Relaxed surfaces of Cd2GeAs4 (Pnma)

Miller indices refer to the conventional cell with roughly a = 7.2 Å, b = 7.4 Å, c = 12.7 Å. A slab's termination, or an adsorbate's site, needn't be the most stable one. Unless it was free, the lattice is the bulk crystal's, which may come from another functional.

A (001) slab with O added as an adsorbate (16 As, 8 Cd, 4 Ge and 1 O atoms), relaxed in RPBE with the first 18 atoms held:
29
Lattice="7.5117 0 0 0 7.644 0 0 0 25.4446" pbc="T T F"
As 7.196 0.076 5.723
As 7.196 3.746 5.723
Cd 4.802 0.004 6.916
Cd 4.802 3.818 6.916
Ge 0.517 5.733 7.035
As 0.675 1.911 7.109
As 2.965 5.733 7.646
As 4.415 1.911 8.87
As 6.714 5.733 9.17
Ge 6.858 1.911 9.271
Cd 2.95 4.052 9.921
Cd 2.95 7.414 9.921
As 0.272 3.915 10.484
As 0.272 7.551 10.484
As 4.028 3.915 12.46
As 4.028 7.551 12.46
Cd 6.706 4.052 13.024
Cd 6.706 7.414 13.024
Ge 3.086 1.9 13.647
As 2.979 5.763 13.828
As 0.65 1.909 14.015
As 6.833 5.657 15.257
As 4.399 1.816 15.802
Ge 4.441 5.447 15.9
Cd 1.114 3.754 16.029
Cd 0.97 0.072 16.073
As 3.5 3.6 17.222
O 4.197 6.566 17.341
As 3.223 0.45 17.496

A (001) slab with O added as an adsorbate (16 As, 8 Cd, 4 Ge and 1 O atoms), relaxed in RPBE with the first 18 atoms held:
29
Lattice="7.5117 0 0 0 7.644 0 0 0 25.4446" pbc="T T F"
As 7.196 0.076 5.723
As 7.196 3.746 5.723
Cd 4.802 0.004 6.916
Cd 4.802 3.818 6.916
Ge 0.517 5.733 7.035
As 0.675 1.911 7.109
As 2.965 5.733 7.646
As 4.415 1.911 8.87
As 6.714 5.733 9.17
Ge 6.858 1.911 9.271
Cd 2.95 4.052 9.921
Cd 2.95 7.414 9.921
As 0.272 3.915 10.484
As 0.272 7.551 10.484
As 4.028 3.915 12.46
As 4.028 7.551 12.46
Cd 6.706 4.052 13.024
Cd 6.706 7.414 13.024
Ge 3.146 1.897 13.707
As 2.936 5.744 13.768
As 0.687 1.95 14.073
As 6.698 5.676 15.29
As 4.498 1.982 15.829
Ge 4.282 5.759 15.904
Cd 0.593 0.174 16.07
Cd 1.088 3.857 16.066
As 3.478 3.773 17.218
As 3.787 0.116 17.454
O 2.04 0.045 17.633

A (001) slab with O added as an adsorbate (16 As, 8 Cd, 4 Ge and 1 O atoms), relaxed in RPBE with the first 18 atoms held:
29
Lattice="7.5117 0 0 0 7.644 0 0 0 25.4446" pbc="T T F"
As 7.196 0.076 5.723
As 7.196 3.746 5.723
Cd 4.802 0.004 6.916
Cd 4.802 3.818 6.916
Ge 0.517 5.733 7.035
As 0.675 1.911 7.109
As 2.965 5.733 7.646
As 4.415 1.911 8.87
As 6.714 5.733 9.17
Ge 6.858 1.911 9.271
Cd 2.95 4.052 9.921
Cd 2.95 7.414 9.921
As 0.272 3.915 10.484
As 0.272 7.551 10.484
As 4.028 3.915 12.46
As 4.028 7.551 12.46
Cd 6.706 4.052 13.024
Cd 6.706 7.414 13.024
Ge 3.094 1.911 13.679
As 2.954 5.733 13.787
As 0.564 1.911 13.934
As 6.751 5.731 15.3
O 0.406 1.911 15.747
As 4.367 1.913 15.84
Ge 4.303 5.735 15.911
Cd 1.034 3.989 16.387
Cd 1.033 7.477 16.38
As 3.514 0.041 17.28
As 3.517 3.786 17.283

A (001) slab with O added as an adsorbate (16 As, 8 Cd, 4 Ge and 1 O atoms), relaxed in RPBE with the first 18 atoms held:
29
Lattice="7.5117 0 0 0 7.644 0 0 0 25.4446" pbc="T T F"
As 7.196 0.076 5.723
As 7.196 3.746 5.723
Cd 4.802 0.004 6.916
Cd 4.802 3.818 6.916
Ge 0.517 5.733 7.035
As 0.675 1.911 7.109
As 2.965 5.733 7.646
As 4.415 1.911 8.87
As 6.714 5.733 9.17
Ge 6.858 1.911 9.271
Cd 2.95 4.052 9.921
Cd 2.95 7.414 9.921
As 0.272 3.915 10.484
As 0.272 7.551 10.484
As 4.028 3.915 12.46
As 4.028 7.551 12.46
Cd 6.706 4.052 13.024
Cd 6.706 7.414 13.024
Ge 3.083 1.911 13.605
As 2.871 5.733 13.716
As 0.67 1.91 14.009
As 6.598 5.734 15.322
Ge 4.122 5.733 15.884
As 4.119 1.917 15.987
O 5.821 1.926 15.965
Cd 0.82 0.075 16.058
Cd 0.807 3.741 16.062
As 3.218 3.854 17.297
As 3.227 7.616 17.297

A (001) slab with O added as an adsorbate (16 As, 8 Cd, 4 Ge and 1 O atoms), relaxed in RPBE with the first 18 atoms held:
29
Lattice="7.5117 0 0 0 7.644 0 0 0 25.4446" pbc="T T F"
As 7.196 0.076 5.723
As 7.196 3.746 5.723
Cd 4.802 0.004 6.916
Cd 4.802 3.818 6.916
Ge 0.517 5.733 7.035
As 0.675 1.911 7.109
As 2.965 5.733 7.646
As 4.415 1.911 8.87
As 6.714 5.733 9.17
Ge 6.858 1.911 9.271
Cd 2.95 4.052 9.921
Cd 2.95 7.414 9.921
As 0.272 3.915 10.484
As 0.272 7.551 10.484
As 4.028 3.915 12.46
As 4.028 7.551 12.46
Cd 6.706 4.052 13.024
Cd 6.706 7.414 13.024
Ge 3.158 1.911 13.737
As 2.939 5.734 13.783
As 0.73 1.91 14.336
As 6.534 5.733 15.022
As 4.684 1.914 15.798
Ge 4.259 5.735 15.946
Cd 1.392 0.098 16.262
Cd 1.386 3.727 16.26
O 0.297 5.734 16.308
As 3.802 0.124 17.33
As 3.797 3.701 17.328

A (001) slab (16 As, 8 Cd and 4 Ge atoms), relaxed in RPBE with the first 18 atoms held:
28
Lattice="7.5117 0 0 0 7.644 0 0 0 25.4446" pbc="T T F"
As 7.196 0.076 5.723
As 7.196 3.746 5.723
Cd 4.802 0.004 6.916
Cd 4.802 3.818 6.916
Ge 0.517 5.733 7.035
As 0.675 1.911 7.109
As 2.965 5.733 7.646
As 4.415 1.911 8.87
As 6.714 5.733 9.17
Ge 6.858 1.911 9.271
Cd 2.95 4.052 9.921
Cd 2.95 7.414 9.921
As 0.272 3.915 10.484
As 0.272 7.551 10.484
As 4.028 3.915 12.46
As 4.028 7.551 12.46
Cd 6.706 4.052 13.024
Cd 6.706 7.414 13.024
Ge 3.106 1.91 13.675
As 2.957 5.734 13.771
As 0.665 1.907 14.071
As 6.72 5.729 15.3
As 4.431 1.908 15.839
Ge 4.272 5.729 15.904
Cd 1.045 0.004 16.029
Cd 1.052 3.814 16.026
As 3.436 0.069 17.22
As 3.447 3.747 17.221

A (001) slab with CO added as an adsorbate (16 As, 1 C, 8 Cd, 4 Ge and 1 O atoms), relaxed in RPBE with the first 18 atoms held:
30
Lattice="7.5117 0 0 0 7.644 0 0 0 25.4446" pbc="T T F"
As 7.196 0.076 5.723
As 7.196 3.746 5.723
Cd 4.802 0.004 6.916
Cd 4.802 3.818 6.916
Ge 0.517 5.733 7.035
As 0.675 1.911 7.109
As 2.965 5.733 7.646
As 4.415 1.911 8.87
As 6.714 5.733 9.17
Ge 6.858 1.911 9.271
Cd 2.95 4.052 9.921
Cd 2.95 7.414 9.921
As 0.272 3.915 10.484
As 0.272 7.551 10.484
As 4.028 3.915 12.46
As 4.028 7.551 12.46
Cd 6.706 4.052 13.024
Cd 6.706 7.414 13.024
Ge 3.104 1.911 13.672
As 2.952 5.733 13.769
As 0.663 1.911 14.069
As 6.716 5.736 15.301
As 4.429 1.911 15.837
Ge 4.267 5.732 15.901
Cd 1.034 0.015 16.036
Cd 1.037 3.816 16.025
As 3.435 0.072 17.213
As 3.433 3.749 17.213
C 6.993 1.39 19.793
O 6.686 1.298 20.886
